Relaxed surfaces of NbWB2 (Amm2)

Miller indices refer to the conventional cell with roughly a = 3.1 Å, b = 3.2 Å, c = 8.6 Å. A slab's termination, or an adsorbate's site, needn't be the most stable one. Unless it was free, the lattice is the bulk crystal's, which may come from another functional.

A (111) slab with O added as an adsorbate (B16Nb8OW8), relaxed in RPBE with the first 16 atoms held:
33
Lattice="3.3554 4.4705 0 -5.6962 4.4705 0 0 0 22.1778" pbc="T T F"
B -4.497 6.003 6.194
B 0.029 6.003 6.194
W -1.046 2.12 6.506
B -5.564 4.587 6.491
B -1.038 4.587 6.491
W -2.216 6.59 6.506
Nb -3.312 3.91 6.758
Nb 1.214 3.91 6.758
B -1.015 0.881 8.328
B -2.185 5.351 8.328
W -4.448 6.042 8.509
W 0.078 6.042 8.509
Nb -1.015 3.331 8.969
Nb -2.185 7.802 8.969
B -3.277 4.07 9.162
B 1.248 4.07 9.162
B -4.38 4.783 10.525
B 0.141 4.792 10.534
W -0.944 1.006 10.729
W -2.123 5.485 10.713
Nb -3.207 2.749 11.113
Nb 1.32 2.748 11.135
B -2.127 7.934 11.334
B -0.959 3.486 11.368
W -4.323 4.848 12.785
W 0.182 4.916 12.808
B -2.066 4.173 12.898
B 2.47 4.254 12.857
Nb -0.886 2.203 13.335
Nb -2.097 6.671 13.312
B -3.164 2.796 13.46
B 1.349 3.072 13.564
O -4.034 6.409 14.403

A (111) slab with O added as an adsorbate (B16Nb8OW8), relaxed in RPBE with the first 16 atoms held:
33
Lattice="3.3554 4.4705 0 -5.6962 4.4705 0 0 0 22.1778" pbc="T T F"
B -4.497 6.003 6.194
B 0.029 6.003 6.194
W -1.046 2.12 6.506
B -5.564 4.587 6.491
B -1.038 4.587 6.491
W -2.216 6.59 6.506
Nb -3.312 3.91 6.758
Nb 1.214 3.91 6.758
B -1.015 0.881 8.328
B -2.185 5.351 8.328
W -4.448 6.042 8.509
W 0.078 6.042 8.509
Nb -1.015 3.331 8.969
Nb -2.185 7.802 8.969
B -3.277 4.07 9.162
B 1.248 4.07 9.162
B -4.377 4.79 10.522
B 0.15 4.787 10.53
W -0.957 1.015 10.707
W -2.102 5.474 10.714
Nb -3.205 2.741 11.112
Nb 1.317 2.747 11.154
B -0.953 3.469 11.374
B -2.144 7.95 11.354
W -4.317 4.874 12.775
W 0.191 4.884 12.82
B -2.102 4.201 12.88
B 2.497 4.223 12.862
Nb -0.879 2.183 13.33
Nb -2.033 6.664 13.296
B -3.163 2.839 13.455
B 1.451 2.846 13.646
O 0.44 3.412 14.484

A (111) slab with O added as an adsorbate (B16Nb8OW8), relaxed in RPBE with the first 16 atoms held:
33
Lattice="3.3554 4.4705 0 -5.6962 4.4705 0 0 0 22.1778" pbc="T T F"
B -3.164 2.875 6.19
B 1.362 2.875 6.19
Nb -0.88 2.212 6.358
Nb -2.05 6.682 6.358
B -2.082 4.228 6.707
B 2.444 4.228 6.707
W -4.336 4.896 6.879
W 0.19 4.896 6.879
B -0.937 3.498 8.328
B -2.107 7.968 8.328
Nb -3.2 2.759 8.521
Nb 1.326 2.759 8.521
W -0.937 1 8.981
W -2.107 5.47 8.981
B -4.37 4.779 9.162
B 0.156 4.779 9.162
B -3.261 4.061 10.549
B 1.26 4.059 10.556
Nb -0.992 3.328 10.754
Nb -2.166 7.815 10.752
W -4.446 6.049 11.138
W 0.082 6.038 11.106
B -1.017 0.916 11.29
B -2.184 5.361 11.298
Nb -3.273 3.914 12.916
Nb 1.226 3.946 12.933
B -5.537 4.553 13.041
B -1.016 4.668 13.027
W -2.166 6.599 13.137
W -1.06 2.091 13.197
B 0.063 6.039 13.457
B -4.409 5.963 13.61
O 0.546 2.436 14.436

A (111) slab with O added as an adsorbate (B16Nb8OW8), relaxed in RPBE with the first 16 atoms held:
33
Lattice="3.3554 4.4705 0 -5.6962 4.4705 0 0 0 22.1778" pbc="T T F"
B -3.164 2.875 6.19
B 1.362 2.875 6.19
Nb -0.88 2.212 6.358
Nb -2.05 6.682 6.358
B -2.082 4.228 6.707
B 2.444 4.228 6.707
W -4.336 4.896 6.879
W 0.19 4.896 6.879
B -0.937 3.498 8.328
B -2.107 7.968 8.328
Nb -3.2 2.759 8.521
Nb 1.326 2.759 8.521
W -0.937 1 8.981
W -2.107 5.47 8.981
B -4.37 4.779 9.162
B 0.156 4.779 9.162
B -3.265 4.076 10.547
B 1.255 4.064 10.55
Nb -2.17 7.798 10.726
Nb -1.002 3.358 10.755
W -4.414 6.058 11.127
W 0.07 6.075 11.13
B -1.007 0.888 11.311
B -2.18 5.387 11.354
Nb -3.314 3.927 12.912
Nb 1.199 3.917 12.908
B 0.109 0.186 12.962
B -1.058 4.68 13.02
W -1.064 2.139 13.144
B 1.15 1.544 13.418
B 0.085 6.007 13.428
W -2.233 6.648 13.634
O -2.243 6.86 15.345
